Relaxed surfaces of Nb2AlCo3 (P63/mmc)

Miller indices refer to the conventional cell with roughly a = 4.8 Å, c = 7.8 Å. A slab's termination, or an adsorbate's site, needn't be the most stable one. Unless it was free, the lattice is the bulk crystal's, which may come from another functional.

A (0001) slab (4 Al, 12 Co and 8 Nb atoms, net moment 23 μB), relaxed in r2SCAN with the first 8 atoms held:
24
Lattice="4.8489 0 0 -2.4244 4.1992 0 0 0 29.5243" pbc="T T F"
Al 0 0 11.998
Nb 2.424 1.4 12.552
Co 0 1.445 14.025
Co -1.173 3.477 14.025
Co 1.173 3.477 14.025
Nb 2.424 1.4 15.499
Al 0 0 16.053
Nb 0 2.799 16.606
Al 0 0 7.8
Nb 2.424 1.4 7.935
Nb 0 2.799 8.601
Co 1.216 0.702 10.007
Co 3.633 0.702 10.007
Co 2.424 2.795 10.007
Nb 0 2.799 11.419
Co 1.255 0.725 18.069
Co 3.594 0.725 18.069
Co 2.424 2.75 18.069
Nb 0 2.799 19.583
Al 0 0 20.044
Nb 2.424 1.4 20.722
Co 0 1.455 21.986
Co -1.165 3.472 21.986
Co 1.165 3.472 21.986

A (10-11) slab (6 Al, 18 Co and 12 Nb atoms, net moment 35 μB), relaxed in r2SCAN with the first 12 atoms held:
36
Lattice="4.8489 0 0 2.4244 9.1317 0 0 0 25.3452" pbc="T T F"
Co 2.424 4.134 11.135
Nb 2.424 7.049 11.119
Al 2.424 1.669 11.486
Co 4.849 8.336 11.837
Nb 4.849 5.422 11.853
Nb 4.849 0.534 12.474
Co 1.173 3.137 13.06
Co 3.676 3.137 13.06
Al 2.424 5.27 13.35
Co 3.676 7.402 13.641
Co 6.022 7.402 13.641
Nb 2.424 0.874 14.226
Co 4.849 6.186 7.589
Nb 2.424 0.037 7.683
Al 4.849 3.567 7.683
Co 4.849 1.162 8.041
Nb 2.424 7.405 8.314
Nb 2.424 2.586 8.836
Co 3.596 5.088 9.251
Co 6.102 5.088 9.251
Al 4.849 7.227 9.694
Co 1.173 0.236 9.904
Co 3.676 0.236 9.904
Nb 4.849 2.781 10.451
Co 4.849 2.2 14.903
Nb 4.849 5.044 14.882
Al 2.424 8.883 15.164
Co 2.424 6.412 15.549
Nb 2.424 3.428 15.681
Nb 4.849 7.777 16.187
Co 1.267 1.087 16.781
Co 3.582 1.087 16.781
Al 4.849 3.212 17.227
Co 3.661 5.462 17.221
Co 6.037 5.462 17.221
Nb 2.424 7.947 17.675

A (10-12) slab (8 Al, 24 Co and 16 Nb atoms, net moment 32.8 μB), relaxed in r2SCAN:
48
Lattice="4.8489 0 0 0 11.6743 0 0 0 26.2715" pbc="T T F"
Nb 0 3.799 7.959
Co 1.183 0.856 8.062
Co 3.665 0.856 8.062
Co 0 6.187 8.537
Nb 2.424 9.981 8.542
Al 0 8.491 8.573
Al 2.424 2.824 8.825
Co 0 10.878 9.197
Nb 2.424 6.9 9.31
Co 1.197 4.614 9.84
Co 3.652 4.614 9.84
Nb 0 2.036 10.116
Nb 2.424 0.293 10.352
Co 1.228 9.305 10.7
Co 3.621 9.305 10.7
Nb 0 6.827 11.072
Co 2.424 3.007 11.317
Al 2.424 5.45 11.727
Al 0 11.255 11.652
Co 2.424 7.89 12.129
Nb 0 4.034 12.215
Co 1.257 1.496 12.648
Co 3.592 1.496 12.648
Nb 2.424 10.603 13.01
Nb 0 8.906 13.262
Co 1.168 6.338 13.623
Co 3.681 6.338 13.623
Nb 2.424 3.8 14.056
Co 0 11.619 14.143
Al 0 2.384 14.545
Al 2.424 8.254 14.619
Co 0 4.828 14.954
Nb 2.424 1.007 15.199
Co 1.197 10.204 15.572
Co 3.652 10.204 15.572
Nb 0 7.541 15.92
Nb 2.424 5.799 16.156
Co 1.227 3.22 16.432
Co 3.621 3.22 16.432
Nb 0 0.934 16.962
Co 2.424 8.63 17.075
Al 0 5.01 17.447
Co 2.424 1.647 17.734
Nb 0 9.528 17.729
Al 2.424 11.018 17.699
Co 1.241 6.979 18.21
Co 3.608 6.979 18.21
Nb 2.424 4.035 18.313

A (11-22) slab (10 Al, 30 Co and 20 Nb atoms, net moment 55.8 μB), relaxed in r2SCAN:
60
Lattice="8.3985 0 0 0 9.4481 0 0 0 25.184" pbc="T T F"
Co 2.748 0.442 7.722
Nb 7.01 1.777 8.341
Al 4.212 2.374 8.275
Co 0.658 0.009 8.435
Nb 5.619 6.833 8.434
Al 0.058 7.026 8.361
Co 4.931 9.427 8.441
Co 3.341 4.782 8.55
Co 7.721 4.647 8.587
Nb 1.372 2.662 8.788
Nb 2.82 7.544 8.864
Co 5.636 4.054 9.373
Co 6.99 8.761 9.42
Nb 2.818 0.608 10.249
Nb 1.391 5.274 10.196
Co 3.495 3.373 10.495
Co 7.674 3.374 10.473
Co 4.923 8.109 10.519
Al 0.017 0.988 10.568
Al 4.214 5.746 10.555
Co 0.709 8.059 10.575
Nb 5.619 1.45 10.734
Nb 7.002 6.181 10.754
Co 1.455 2.755 11.552
Co 2.747 7.479 11.573
Nb 5.607 3.988 12.297
Nb 6.993 8.711 12.298
Co 3.49 2.145 12.518
Co 7.674 2.102 12.628
Al 0 4.471 12.592
Co 0.724 6.84 12.556
Al 4.199 9.195 12.592
Co 4.908 6.797 12.666
Nb 1.406 0.231 12.886
Nb 2.791 4.955 12.887
Co 5.651 1.463 13.611
Co 6.943 6.188 13.632
Nb 1.396 2.761 14.43
Nb 2.78 7.492 14.45
Co 7.689 0.883 14.609
Al 4.185 3.197 14.629
Al 8.381 7.954 14.616
Co 3.476 0.834 14.665
Co 0.725 5.568 14.711
Co 4.903 5.569 14.689
Nb 5.581 8.335 14.935
Nb 7.008 3.668 14.988
Co 1.408 0.181 15.764
Co 2.762 4.888 15.811
Nb 5.578 1.399 16.32
Nb 7.026 6.28 16.396
Co 5.057 4.16 16.634
Co 0.678 4.295 16.597
Co 7.741 8.933 16.749
Co 3.467 8.963 16.743
Al 8.34 1.916 16.823
Nb 2.779 2.109 16.75
Nb 1.388 7.165 16.843
Al 4.187 6.568 16.909
Co 5.65 8.5 17.462

A (11-20) slab (10 Al, 30 Co and 20 Nb atoms, net moment 66.1 μB), relaxed in r2SCAN:
60
Lattice="8.1089 0 0 0 8.3985 0 0 0 26.8231" pbc="T T F"
Co 2.027 3.635 7.493
Co 6.082 4.763 7.493
Al 0 0 8.491
Al 4.054 0 8.491
Co 2.027 1.474 8.679
Nb 4.592 2.829 8.685
Nb 7.572 2.829 8.685
Nb 0.537 5.57 8.685
Nb 3.517 5.57 8.685
Co 6.082 6.924 8.679
Co 6.082 0.747 9.692
Co 2.027 3.526 9.744
Co 6.082 4.873 9.744
Co 2.027 7.651 9.692
Nb 0.534 1.405 10.965
Nb 3.52 1.405 10.965
Co 6.082 2.736 11.003
Al 0 4.199 11.037
Al 4.054 4.199 11.037
Co 2.027 5.663 11.003
Nb 4.589 6.994 10.965
Nb 7.575 6.994 10.965
Co 6.082 0.706 12.124
Co 2.027 7.692 12.124
Co 2.027 3.471 12.25
Co 6.082 4.927 12.25
Al 0 0 13.412
Al 4.054 0 13.412
Co 2.027 1.428 13.412
Nb 4.598 2.782 13.412
Nb 7.565 2.782 13.412
Nb 0.544 5.617 13.412
Nb 3.511 5.617 13.412
Co 6.082 6.971 13.412
Co 2.027 3.471 14.573
Co 6.082 4.927 14.573
Co 6.082 0.706 14.7
Co 2.027 7.692 14.7
Co 6.082 2.736 15.82
Al 0 4.199 15.786
Al 4.054 4.199 15.786
Co 2.027 5.663 15.82
Nb 0.534 1.405 15.858
Nb 3.52 1.405 15.858
Nb 4.589 6.994 15.858
Nb 7.575 6.994 15.858
Co 6.082 0.747 17.131
Co 2.027 3.526 17.079
Co 6.082 4.873 17.079
Co 2.027 7.651 17.131
Co 2.027 1.474 18.145
Nb 4.592 2.829 18.138
Nb 7.572 2.829 18.138
Nb 0.537 5.57 18.138
Nb 3.517 5.57 18.138
Co 6.082 6.924 18.145
Al 0 0 18.332
Al 4.054 0 18.332
Co 2.027 3.635 19.33
Co 6.082 4.763 19.33

A (10-13) slab (10 Al, 30 Co and 20 Nb atoms, net moment 57.7 μB), relaxed in r2SCAN with the first 20 atoms held:
60
Lattice="4.8489 0 0 2.4244 14.9819 0 0 0 25.9301" pbc="T T F"
Nb 2.424 10.574 10.886
Co 3.597 13.156 10.976
Co 6.101 13.156 10.976
Nb 2.424 0.718 11.091
Co 4.849 4.507 11.722
Al 2.424 7.92 11.936
Co 4.849 11.333 12.15
Nb 4.849 0.14 12.78
Co 1.252 2.684 12.895
Co 3.597 2.684 12.895
Nb 2.424 5.266 12.985
Al 4.849 13.645 13.072
Nb 4.849 7.043 13.159
Co 3.676 9.625 13.249
Co 6.022 9.625 13.249
Nb 2.424 12.169 13.364
Co 2.424 0.976 13.994
Al 4.849 4.389 14.208
Co 2.424 7.802 14.423
Nb 4.849 11.591 15.053
Al 2.424 14.967 7.368
Co 2.424 3.394 7.885
Al 2.424 5.757 8.356
Nb 4.849 7.211 8.51
Co 3.599 9.749 8.585
Co 6.098 9.749 8.585
Co 1.188 1.68 8.726
Co 3.661 1.68 8.726
Nb 2.424 12.507 8.651
Nb 4.849 14.26 8.676
Nb 4.849 4.288 8.862
Co 2.424 7.966 9.454
Al 4.849 11.565 9.567
Co 2.424 14.885 9.917
Nb 2.424 3.671 10.446
Co 1.197 6.19 10.627
Co 3.652 6.19 10.627
Al 4.849 2.219 10.822
Nb 4.849 8.827 10.761
Co 3.623 14.097 15.123
Co 6.075 14.097 15.123
Nb 4.849 1.699 15.309
Al 2.424 10.1 15.317
Nb 2.424 3.454 15.386
Co 1.229 6.11 15.513
Co 3.62 6.11 15.513
Nb 4.849 8.618 15.689
Co 2.424 12.365 16.339
Al 2.424 0.684 16.589
Co 4.849 4.335 16.692
Nb 2.424 8.031 17.281
Nb 2.424 14.614 17.328
Co 3.614 10.585 17.404
Co 6.084 10.585 17.404
Nb 4.849 12.922 17.428
Co 1.187 2.547 17.538
Co 3.662 2.547 17.538
Nb 2.424 5.1 17.612
Al 4.849 6.532 17.784
Co 4.849 8.897 18.269

A (20-23) slab (14 Al, 42 Co and 28 Nb atoms, net moment 77 μB), relaxed in r2SCAN with the first 36 atoms held:
84
Lattice="4.8489 0 0 2.4244 20.5358 0 0 0 26.8468" pbc="T T F"
Co 2.424 4.542 11.22
Co 3.597 14.852 11.166
Co 6.101 14.852 11.166
Al 2.424 7.03 11.322
Co 2.424 9.517 11.424
Co 3.676 19.743 11.478
Co 6.022 19.743 11.478
Nb 2.424 12.386 11.938
Nb 4.849 5.734 12.088
Al 4.849 1.252 12.151
Nb 2.424 17.306 12.215
Nb 4.849 10.653 12.364
Co 1.252 3.296 12.824
Co 3.597 3.296 12.824
Co 4.849 13.522 12.878
Al 4.849 16.01 12.98
Co 1.173 8.187 13.137
Co 3.676 8.187 13.137
Co 4.849 18.497 13.083
Nb 2.424 0.83 13.596
Nb 2.424 14.714 13.746
Al 2.424 10.232 13.81
Nb 2.424 5.75 13.873
Nb 2.424 19.633 14.023
Co 4.849 1.966 14.536
Co 3.676 12.276 14.482
Co 6.022 12.276 14.482
Al 4.849 4.454 14.639
Co 4.849 6.941 14.741
Co 3.597 17.167 14.795
Co 6.101 17.167 14.795
Nb 4.849 9.81 15.255
Nb 2.424 3.158 15.404
Nb 4.849 14.73 15.531
Al 4.849 19.212 15.468
Nb 2.424 8.077 15.681
Nb 4.849 4.939 7.823
Al 4.849 9.791 7.922
Co 4.849 7.475 8.124
Co 4.849 12.325 8.278
Co 1.188 1.921 8.396
Co 3.66 1.921 8.396
Al 2.424 4.015 8.772
Nb 2.424 8.225 8.846
Nb 4.849 14.98 8.875
Nb 4.849 19.997 9.144
Nb 2.424 13.179 9.211
Co 1.203 5.98 9.549
Co 3.646 5.98 9.549
Co 2.424 16.05 9.526
Al 2.424 18.498 9.528
Co 4.849 0.471 9.766
Co 3.584 10.792 9.777
Co 6.114 10.792 9.777
Nb 4.849 3.466 10.203
Nb 4.849 8.336 10.52
Nb 4.849 17.319 10.478
Al 4.849 12.793 10.575
Nb 2.424 1.747 10.725
Co 1.193 0.72 16.124
Co 3.656 0.72 16.124
Co 2.424 10.925 16.133
Al 2.424 13.386 16.282
Co 2.424 15.845 16.415
Co 1.2 5.616 16.479
Co 3.649 5.616 16.479
Nb 2.424 18.636 16.863
Nb 4.849 3.114 17.139
Al 4.849 7.634 17.142
Nb 4.849 12.12 17.058
Nb 4.849 16.935 17.424
Co 2.424 4.316 17.846
Co 1.181 9.633 17.789
Co 3.668 9.633 17.789
Co 4.849 19.933 17.822
Al 2.424 1.879 18.091
Co 3.688 14.399 18.075
Co 6.01 14.399 18.075
Nb 2.424 7.33 18.247
Nb 4.849 0.419 18.437
Nb 2.424 11.684 18.492
Al 2.424 16.384 18.881
Co 3.619 18.557 19.2
Co 6.078 18.557 19.2

A (20-21) slab (12 Al, 36 Co and 24 Nb atoms, net moment 74.3 μB), relaxed in r2SCAN with the first 26 atoms held:
72
Lattice="4.8489 0 0 2.4244 16.7527 0 0 0 26.498" pbc="T T F"
Al 2.424 2.872 10.978
Nb 2.424 15.885 11.455
Co 3.676 8.941 11.802
Co 6.022 8.941 11.802
Nb 4.849 11.609 11.794
Co 2.424 0.548 11.869
Al 2.424 6.797 11.994
Co 2.424 13.047 12.119
Nb 4.849 1.986 12.194
Co 1.173 4.654 12.185
Co 3.676 4.654 12.185
Nb 4.849 14.462 12.533
Al 2.424 10.722 13.01
Nb 4.849 6.983 13.488
Co 1.252 0.038 13.835
Co 3.597 0.038 13.835
Nb 2.424 2.707 13.827
Co 2.424 8.398 13.901
Al 2.424 14.648 14.027
Co 4.849 4.145 14.152
Nb 4.849 9.836 14.226
Co 3.676 12.504 14.218
Co 6.022 12.504 14.218
Nb 2.424 5.56 14.565
Al 4.849 1.82 15.043
Nb 4.849 14.833 15.52
Nb 2.424 0.229 7.605
Co 4.849 1.645 7.79
Al 4.849 7.79 7.813
Co 3.573 9.974 7.899
Co 6.124 9.974 7.899
Nb 2.424 12.82 7.894
Co 4.849 14.259 8.031
Nb 2.424 3.013 8.209
Co 1.191 5.61 8.239
Co 3.657 5.61 8.239
Nb 2.424 15.539 8.565
Al 4.849 11.872 8.848
Nb 2.424 7.999 9.345
Nb 4.849 3.69 9.75
Co 1.169 1.095 9.755
Co 3.679 1.095 9.755
Co 4.849 9.453 9.816
Al 4.849 15.704 10.009
Co 2.424 5.182 10.102
Nb 2.424 10.945 10.13
Co 3.617 13.57 10.155
Co 6.081 13.57 10.155
Nb 4.849 6.621 10.478
Co 1.23 7.877 15.863
Co 3.619 7.877 15.863
Nb 2.424 10.5 15.888
Co 2.424 16.264 15.933
Al 4.849 5.74 16.009
Co 4.849 12 16.199
Nb 2.424 0.994 16.262
Co 1.252 3.601 16.263
Co 3.597 3.601 16.263
Nb 2.424 13.463 16.685
Al 4.849 9.576 17.17
Nb 2.424 5.908 17.455
Nb 4.849 1.671 17.834
Co 3.64 15.827 17.822
Co 6.057 15.827 17.822
Co 4.849 7.182 17.989
Nb 2.424 8.625 18.119
Co 3.574 11.475 18.11
Co 6.124 11.475 18.11
Al 4.849 13.671 18.191
Co 2.424 3.168 18.271
Nb 4.849 4.483 18.431
Al 2.424 0.886 19.063

A (11-21) slab (10 Al, 30 Co and 20 Nb atoms, net moment 61.7 μB), relaxed in r2SCAN with the first 21 atoms held:
60
Lattice="8.3985 0 0 4.1992 8.4636 0 0 0 26.3563" pbc="T T F"
Nb 2.799 1.965 11.259
Al 8.398 2.496 11.417
Nb 5.599 3.026 11.576
Co 0.723 0.195 12.036
Co 4.922 0.217 11.96
Co 9.844 4.438 11.998
Nb 5.599 5.85 12.42
Al 8.398 6.38 12.579
Nb 11.198 6.911 12.737
Co 3.477 4.102 13.121
Co 7.676 4.079 13.197
Co 6.953 8.322 13.159
Nb 6.999 1.271 13.581
Al 4.199 1.801 13.74
Nb 1.4 2.332 13.899
Co 5.645 3.743 14.321
Co 4.922 7.986 14.283
Co 9.121 7.964 14.358
Nb 9.798 5.155 14.743
Al 4.199 5.686 14.901
Nb 6.999 6.216 15.06
Co 8.998 1.687 7.539
Al 8.434 7.778 7.918
Nb 5.649 7.218 8.064
Nb 11.259 8.414 8.283
Co 7.771 5.501 8.639
Co 3.337 5.623 8.613
Co 2.724 1.195 8.66
Al 4.177 3.211 8.935
Nb 7.023 2.767 9.046
Nb 9.787 3.69 9.295
Co 4.936 0.945 9.609
Co 5.633 5.115 9.585
Co 0.68 0.908 9.66
Nb 9.818 6.575 10.09
Al 4.203 7.065 10.328
Nb 7 7.57 10.41
Co 3.486 4.755 10.848
Co 7.675 4.811 10.803
Co 6.929 0.566 10.856
Co 7.684 3.429 15.443
Co 3.47 3.377 15.507
Co 11.12 7.616 15.468
Nb 2.784 0.594 15.904
Al 8.393 1.112 15.973
Nb 5.6 1.609 16.218
Co 9.842 3.057 16.726
Co 9.137 7.23 16.715
Co 4.863 7.279 16.679
Nb 5.593 4.479 17.075
Nb 2.828 5.415 17.286
Al 8.38 4.96 17.369
Co 6.911 6.969 17.639
Co 7.637 2.585 17.739
Co 3.532 2.699 17.748
Nb 11.229 8.319 18.053
Nb 1.39 1.026 18.28
Al 4.173 0.349 18.44
Co 5.636 2.37 18.734
Co 4.774 6.488 18.784

A (11-23) slab (12 Al, 36 Co and 24 Nb atoms, net moment 65.8 μB), relaxed in r2SCAN with the first 29 atoms held:
72
Lattice="8.3985 0 0 4.1992 10.8929 0 0 0 25.5794" pbc="T T F"
Nb 5.599 0.193 10.918
Co 3.477 2.073 11.029
Co 7.676 2.126 10.97
Co 6.953 7.546 11
Nb 9.798 4.005 11.081
Al 4.199 4.418 11.451
Nb 6.999 4.83 11.821
Co 1.445 1.29 11.902
Co 9.121 6.71 11.931
Co 4.922 6.763 11.873
Nb 11.198 8.643 11.983
Al 8.398 9.055 12.353
Nb 5.599 9.467 12.723
Co 3.477 0.507 12.775
Co 7.676 0.454 12.834
Co 2.754 5.927 12.804
Nb 5.599 2.387 12.886
Al 8.398 2.799 13.256
Nb 2.799 3.211 13.625
Co 4.922 5.091 13.736
Co 9.121 5.144 13.677
Co 9.844 10.564 13.707
Nb 6.999 7.024 13.788
Al 4.199 7.436 14.158
Nb 9.798 7.848 14.528
Co 6.953 4.308 14.609
Co 7.676 9.728 14.639
Co 11.875 9.781 14.58
Nb 1.4 0.768 14.691
Co 3.234 5.535 7.701
Co 6.961 10.669 7.701
Al 4.278 7.766 7.791
Nb 9.828 7.821 7.841
Co 4.854 10.143 8.303
Nb 6.947 8.239 8.422
Co 9.155 10.159 8.359
Co 9.769 4.4 8.55
Nb 7.001 1.021 8.6
Al 4.222 1.551 8.597
Nb 1.42 1.812 9.108
Co 3.523 3.784 9.2
Co 11.205 9.289 9.184
Co 7.653 3.691 9.263
Nb 5.548 5.644 9.327
Al 8.349 6.081 9.536
Co 5.614 2.949 10.049
Nb 2.787 6.477 9.975
Co 9.123 8.391 10.113
Co 4.907 8.355 10.161
Nb 7.04 10.342 10.229
Al 4.229 10.684 10.591
Al 4.198 1.176 15.012
Nb 6.995 1.52 15.365
Co 4.927 3.48 15.462
Co 9.139 3.453 15.479
Nb 2.822 5.399 15.639
Co 5.624 8.924 15.601
Al 8.353 5.773 16.043
Nb 5.597 6.202 16.266
Co 2.841 2.608 16.447
Co 3.528 8.124 16.421
Co 7.74 8.173 16.364
Nb 9.732 9.984 16.395
Nb 2.734 0.029 16.984
Al 4.117 10.43 16.974
Co 9.046 1.804 17.125
Co 9.864 7.288 17.105
Co 5.101 1.691 17.183
Nb 7.01 3.618 17.162
Nb 9.947 4.185 17.738
Al 4.35 4.036 17.832
Co 3.402 6.321 17.931
